Relaxed surfaces of Ti3V5O16 (Cm)

Miller indices refer to the conventional cell with roughly a = 10.2 Å, b = 6.0 Å, c = 9.0 Å, beta = 90.3°. A slab's termination, or an adsorbate's site, needn't be the most stable one. Unless it was free, the lattice is the bulk crystal's, which may come from another functional.

A (010) slab (48 O, 9 Ti and 15 V atoms, net moment 15 μB), relaxed in r2SCAN+U with the first 18 atoms held:
72
Lattice="8.8441 0 0 0.0099 10.0646 0 0 0 23.5673" pbc="T T F"
O 1.013 9.026 6.008
O 5.535 7.826 6.092
O 3.247 0.728 6.224
O 7.862 6.12 6.227
Ti 4.363 9.193 6.344
V 0.082 7.656 6.465
V 1.745 0.102 7.48
O 3.58 3.337 7.461
V 6.31 6.806 7.467
O 5.309 0.124 7.579
O 3.258 8.582 7.574
O 0.818 1.463 7.662
V 4.132 1.694 7.684
O 7.858 3.413 7.665
O 5.483 5.306 7.658
O 1.039 6.675 7.663
O 7.733 8.212 7.698
Ti 8.657 5.113 7.795
O 3.12 0.732 8.796
Ti 4.441 4.239 8.838
O 7.634 6.043 8.897
V 8.626 2.534 8.952
O 5.329 7.616 8.989
O 0.958 9.251 9.029
O 5.296 2.542 9.074
O 0.947 4.193 9.069
Ti 4.375 9.21 9.123
V 0.04 7.612 9.203
O 7.586 0.987 9.291
O 3.285 5.766 9.276
Ti 0.023 0.069 10.521
O 5.286 0.064 10.522
O 0.86 1.784 10.534
V 6.337 1.787 10.525
O 7.604 3.164 10.522
O 3.315 3.609 10.497
V 1.944 4.897 10.521
O 0.955 6.643 10.481
V 4.458 6.596 10.47
O 7.825 8.509 10.503
O 5.418 5.115 10.58
O 3.488 8.358 10.572
O 7.635 1.005 11.795
O 3.291 5.769 11.771
V 0.05 7.604 11.842
O 5.303 2.457 11.92
O 0.956 4.292 11.913
Ti 4.471 9.201 11.929
Ti 4.324 4.214 12.028
O 0.97 9.252 12.015
V 8.673 2.518 12.052
O 7.592 6.081 12.143
O 5.429 7.596 12.122
O 3.194 0.706 12.268
Ti 8.622 5.15 13.235
O 0.898 1.488 13.387
V 4.196 1.694 13.378
O 7.934 3.434 13.367
O 5.421 5.319 13.42
O 7.712 8.279 13.376
V 1.773 0.092 13.528
O 5.362 0.081 13.529
O 3.597 3.297 13.545
O 0.984 6.694 13.453
O 3.298 8.564 13.474
V 6.231 6.746 13.61
V 0.008 7.745 14.573
O 7.707 6.119 14.716
Ti 4.343 9.196 14.712
O 3.299 0.695 14.853
O 5.477 7.664 14.908
O 1.07 9.028 15.004
